Relaxed point defects in Ti4Ni2P3 (Amm2)

Each is one defect in a periodic cell, named by the atoms that it adds and removes. Nearby atoms may have rearranged, and its site needn't be the most stable one. Unless it was free, the lattice is the bulk crystal's, which may come from another functional.

One interstitial N atom (NNi16P24Ti32), relaxed in PBEsol with the lattice free:
73
Lattice="6.9349 0 6.2781 6.9349 0 -6.2781 0 10.6605 0" pbc="T T T"
Ti 6.937 10.648 -6.236
P 6.937 5.317 -5.606
Ti 5.001 10.648 -4.153
N 6.937 10.648 -4.183
Ti 8.873 10.648 -4.153
Ti 6.937 2.099 -3.925
Ti 6.937 8.535 -3.925
Ti 6.937 5.317 -3.161
P 5.212 3.503 -2.655
P 8.662 3.503 -2.655
P 5.212 7.132 -2.655
P 8.662 7.132 -2.655
P 3.409 10.648 -2.424
P 6.937 10.648 -2.368
P 10.465 10.648 -2.424
Ni 5.218 1.314 -1.83
Ni 8.657 1.314 -1.83
Ni 5.218 9.321 -1.83
Ni 8.657 9.321 -1.83
Ti 1.736 5.317 -0.99
Ti 5.215 5.317 -1.01
Ti 8.659 5.317 -1.01
Ti 12.138 5.317 -0.99
Ti 3.492 3.138 -0.769
Ti 6.937 3.126 -0.769
Ti 10.382 3.138 -0.769
Ti 3.492 7.496 -0.769
Ti 6.937 7.509 -0.769
Ti 10.382 7.496 -0.769
Ti 3.511 10.648 -0.022
Ti 6.937 10.648 0.028
Ti 10.364 10.648 -0.022
P 1.804 1.825 0.478
P 5.216 1.806 0.505
P 8.658 1.806 0.505
P 12.07 1.825 0.478
P 1.804 8.81 0.478
P 5.216 8.829 0.505
P 8.658 8.829 0.505
P 12.07 8.81 0.478
P 3.476 5.317 0.668
P 6.937 5.317 0.671
P 10.398 5.317 0.668
Ni 1.734 3.966 1.339
Ni 5.211 3.979 1.338
Ni 8.663 3.979 1.338
Ni 12.14 3.966 1.339
Ni 1.734 6.669 1.339
Ni 5.211 6.655 1.338
Ni 8.663 6.655 1.338
Ni 12.14 6.669 1.339
Ti 5.222 10.648 2.143
Ti 8.652 10.648 2.143
Ti 3.501 2.193 2.386
Ti 6.937 2.185 2.39
Ti 10.373 2.193 2.386
Ti 3.501 8.441 2.386
Ti 6.937 8.449 2.39
Ti 10.373 8.441 2.386
Ti 3.467 5.317 3.124
Ti 6.937 5.317 3.132
Ti 10.407 5.317 3.124
P 5.213 3.517 3.653
P 8.661 3.517 3.653
P 5.213 7.118 3.653
P 8.661 7.118 3.653
P 6.937 10.648 3.823
Ni 5.229 1.343 4.492
Ni 8.645 1.343 4.492
Ni 5.229 9.292 4.492
Ni 8.645 9.292 4.492
Ti 6.937 3.122 5.555
Ti 6.937 7.512 5.555
